Relaxed surfaces of TmPtIn (P-62m)

Miller indices refer to the conventional cell with roughly a = 7.6 Å, c = 3.8 Å. A slab's termination, or an adsorbate's site, needn't be the most stable one. Unless it was free, the lattice is the bulk crystal's, which may come from another functional.

A (11-21) slab (12 In, 12 Pt and 12 Tm atoms), relaxed in RPBE with the first 18 atoms held:
36
Lattice="8.6185 0 0 -1.719 8.4453 0 0 0 24.8422" pbc="T T F"
Pt 6.036 0.355 10.376
Pt -0.856 5.986 10.376
Tm 6.242 3.372 10.637
Tm 2.06 6.789 10.637
In 3.494 1.51 11.092
In 0.782 3.725 11.092
Tm 0.333 0.407 11.219
Pt 3.454 4.227 11.74
In 5.221 6.391 11.672
Pt 7.763 2.469 13.103
Pt 0.871 8.099 13.103
Tm 5.505 0.457 13.363
Tm -0.65 5.486 13.363
In 5.221 3.623 13.818
In 2.509 5.839 13.818
Tm 2.06 2.521 13.945
In 0.048 0.059 14.399
Pt 5.181 6.341 14.466
Pt 6.066 3.69 7.938
Pt 2.406 6.68 7.938
Tm 4.469 1.129 8.115
In 7.732 1.439 8.106
Tm 0.215 4.604 8.115
In -0.132 7.863 8.106
Tm 5.407 6.619 8.606
In 3.418 4.183 8.762
Pt 1.674 2.049 8.966
Pt 4.351 1.805 15.84
Pt 0.901 4.623 15.84
Tm 7.358 2.576 15.996
Tm 1.057 7.724 15.996
Tm 3.797 4.648 16.474
In 6.979 5.827 16.773
In 4.318 8.001 16.773
Pt 0.166 0.203 17.093
In 1.855 2.271 17.325

A (11-21) slab (12 In, 12 Pt and 12 Tm atoms), relaxed in RPBE with the first 18 atoms held:
36
Lattice="8.6185 0 0 -1.719 8.4453 0 0 0 24.8422" pbc="T T F"
Pt 6.066 3.69 6.688
Pt 2.406 6.68 6.688
Tm 4.469 1.129 6.865
In 7.732 1.439 6.856
Tm 0.215 4.604 6.865
In -0.132 7.863 6.856
Tm 5.407 6.619 7.356
In 3.418 4.183 7.512
Pt 1.674 2.049 7.716
Pt 6.036 0.355 9.126
Pt -0.856 5.986 9.126
Tm 6.242 3.372 9.387
Tm 2.06 6.789 9.387
In 3.494 1.51 9.842
In 0.782 3.725 9.842
Tm 0.333 0.407 9.969
In 5.221 6.391 10.422
Pt 3.454 4.227 10.49
Pt 7.792 2.489 11.878
Pt 0.885 8.132 11.878
Tm 5.515 0.488 12.151
Tm -0.622 5.501 12.151
In 5.272 3.656 12.524
In 2.531 5.895 12.524
Tm 2.099 2.569 12.658
In 0.028 0.034 13.074
Pt 5.188 6.35 13.25
Pt 4.381 1.843 14.573
Pt 0.932 4.661 14.573
Tm 7.392 2.597 14.734
Tm 1.071 7.762 14.734
Tm 3.826 4.683 15.2
In 7.009 5.859 15.54
In 4.344 8.037 15.54
Pt 0.197 0.241 15.786
In 1.884 2.306 16.05

A (11-21) slab (12 In, 12 Pt and 12 Tm atoms), relaxed in RPBE with the first 18 atoms held:
36
Lattice="8.6185 0 0 -1.719 8.4453 0 0 0 24.8422" pbc="T T F"
In 1.855 2.271 6.267
Pt 0.166 0.203 6.5
In 6.979 5.827 6.819
In 4.318 8.001 6.819
Tm 3.797 4.648 7.118
Tm 7.358 2.576 7.596
Tm 1.057 7.724 7.596
Pt 4.351 1.805 7.752
Pt 0.901 4.623 7.752
Pt 5.181 6.341 9.126
In 0.048 0.059 9.194
Tm 2.06 2.521 9.647
In 5.221 3.623 9.774
In 2.509 5.839 9.774
Tm 5.505 0.457 10.229
Tm -0.65 5.486 10.229
Pt 7.763 2.469 10.49
Pt 0.871 8.099 10.49
Pt 3.442 4.213 11.861
In 5.194 6.357 11.884
Tm 0.31 0.38 12.439
In 3.435 1.514 12.479
In 0.798 3.668 12.479
Tm 6.224 3.331 12.945
Tm 2.022 6.763 12.945
Pt 6.01 0.33 13.22
Pt -0.876 5.955 13.22
Pt 1.643 2.011 14.642
In 3.391 4.151 14.829
Tm 5.38 6.585 14.966
Tm 4.433 1.096 15.468
In 7.697 1.404 15.518
Tm 0.19 4.563 15.468
In -0.16 7.823 15.518
Pt 6.043 3.664 15.643
Pt 2.385 6.653 15.643

A (11-21) slab with H added as an adsorbate (1 H, 12 In, 12 Pt and 12 Tm atoms), relaxed in RPBE with the first 18 atoms held:
37
Lattice="8.6185 0 0 -1.719 8.4453 0 0 0 24.8422" pbc="T T F"
Pt 6.066 3.69 6.688
Pt 2.406 6.68 6.688
Tm 4.469 1.129 6.865
In 7.732 1.439 6.856
Tm 0.215 4.604 6.865
In -0.132 7.863 6.856
Tm 5.407 6.619 7.356
In 3.418 4.183 7.512
Pt 1.674 2.049 7.716
Pt 6.036 0.355 9.126
Pt -0.856 5.986 9.126
Tm 6.242 3.372 9.387
Tm 2.06 6.789 9.387
In 3.494 1.51 9.842
In 0.782 3.725 9.842
Tm 0.333 0.407 9.969
In 5.221 6.391 10.422
Pt 3.454 4.227 10.49
Pt 7.787 2.499 11.898
Pt 0.891 8.138 11.875
Tm -0.625 5.512 12.143
Tm 5.52 0.506 12.162
In 2.523 5.897 12.5
In 5.261 3.7 12.559
Tm 2.105 2.561 12.651
In 0.081 0.036 13.081
Pt 5.159 6.412 13.26
Pt 0.855 4.595 14.508
Pt 4.367 1.84 14.55
Tm 7.358 2.565 14.748
Tm 1.137 7.679 14.785
Tm 3.711 4.767 15.214
In 6.963 5.834 15.502
In 4.345 8.117 15.505
Pt 0.193 0.192 15.797
In 1.886 2.251 16.013
H 2.86 6.717 16.041

A (11-21) slab with H added as an adsorbate (1 H, 12 In, 12 Pt and 12 Tm atoms), relaxed in RPBE with the first 18 atoms held:
37
Lattice="8.6185 0 0 -1.719 8.4453 0 0 0 24.8422" pbc="T T F"
In 1.855 2.271 6.267
Pt 0.166 0.203 6.5
In 6.979 5.827 6.819
In 4.318 8.001 6.819
Tm 3.797 4.648 7.118
Tm 7.358 2.576 7.596
Tm 1.057 7.724 7.596
Pt 4.351 1.805 7.752
Pt 0.901 4.623 7.752
Pt 5.181 6.341 9.126
In 0.048 0.059 9.194
Tm 2.06 2.521 9.647
In 5.221 3.623 9.774
In 2.509 5.839 9.774
Tm 5.505 0.457 10.229
Tm -0.65 5.486 10.229
Pt 7.763 2.469 10.49
Pt 0.871 8.099 10.49
Pt 3.437 4.213 11.87
In 5.175 6.372 11.897
Tm 0.331 0.375 12.437
In 3.452 1.513 12.479
In 0.795 3.655 12.482
Tm 6.211 3.365 12.929
Tm 2.014 6.746 12.966
Pt 6.029 0.364 13.19
Pt -0.882 5.963 13.181
Pt 1.709 2.023 14.643
In 3.391 4.186 14.864
Tm 5.37 6.659 15.019
In 7.75 1.493 15.441
Tm 0.224 4.642 15.439
Tm 4.52 1.109 15.487
In -0.103 7.829 15.463
Pt 6.057 3.727 15.619
Pt 2.473 6.694 15.716
H 3.735 7.663 16.53

A (11-21) slab with H added as an adsorbate (1 H, 12 In, 12 Pt and 12 Tm atoms), relaxed in RPBE with the first 18 atoms held:
37
Lattice="8.6185 0 0 -1.719 8.4453 0 0 0 24.8422" pbc="T T F"
Pt 6.066 3.69 6.688
Pt 2.406 6.68 6.688
Tm 4.469 1.129 6.865
In 7.732 1.439 6.856
Tm 0.215 4.604 6.865
In -0.132 7.863 6.856
Tm 5.407 6.619 7.356
In 3.418 4.183 7.512
Pt 1.674 2.049 7.716
Pt 6.036 0.355 9.126
Pt -0.856 5.986 9.126
Tm 6.242 3.372 9.387
Tm 2.06 6.789 9.387
In 3.494 1.51 9.842
In 0.782 3.725 9.842
Tm 0.333 0.407 9.969
In 5.221 6.391 10.422
Pt 3.454 4.227 10.49
Pt 7.787 2.476 11.841
Pt 0.887 8.136 11.872
Tm 5.502 0.494 12.176
Tm -0.622 5.479 12.191
In 5.266 3.665 12.53
In 2.519 5.887 12.516
Tm 2.093 2.573 12.669
In 0.044 0.034 13.075
Pt 5.172 6.369 13.243
Pt 4.412 1.868 14.587
Tm 7.472 2.686 14.702
Pt 0.962 4.755 14.692
Tm 1.097 7.778 14.767
Tm 3.873 4.737 15.227
In 6.989 5.939 15.537
In 4.413 8.119 15.519
Pt 0.239 0.323 15.776
H 1.946 5.844 15.79
In 1.952 2.34 16.081

A (11-21) slab with H added as an adsorbate (1 H, 12 In, 12 Pt and 12 Tm atoms), relaxed in RPBE with the first 18 atoms held:
37
Lattice="8.6185 0 0 -1.719 8.4453 0 0 0 24.8422" pbc="T T F"
Pt 6.066 3.69 6.688
Pt 2.406 6.68 6.688
Tm 4.469 1.129 6.865
In 7.732 1.439 6.856
Tm 0.215 4.604 6.865
In -0.132 7.863 6.856
Tm 5.407 6.619 7.356
In 3.418 4.183 7.512
Pt 1.674 2.049 7.716
Pt 6.036 0.355 9.126
Pt -0.856 5.986 9.126
Tm 6.242 3.372 9.387
Tm 2.06 6.789 9.387
In 3.494 1.51 9.842
In 0.782 3.725 9.842
Tm 0.333 0.407 9.969
In 5.221 6.391 10.422
Pt 3.454 4.227 10.49
Pt 7.792 2.494 11.894
Pt 0.889 8.147 11.875
Tm -0.609 5.497 12.132
Tm 5.529 0.493 12.168
In 5.268 3.654 12.527
In 2.524 5.897 12.509
Tm 2.086 2.575 12.651
In 0.047 0.046 13.143
Pt 5.179 6.361 13.228
Pt 4.367 1.846 14.556
Pt 0.94 4.659 14.567
Tm 1.11 7.736 14.72
Tm 7.375 2.649 14.788
Tm 3.807 4.714 15.193
In 7.041 6.004 15.477
In 4.254 8.026 15.579
Pt 0.043 0.335 15.896
In 1.904 2.299 15.997
H 7.947 1.452 16.898
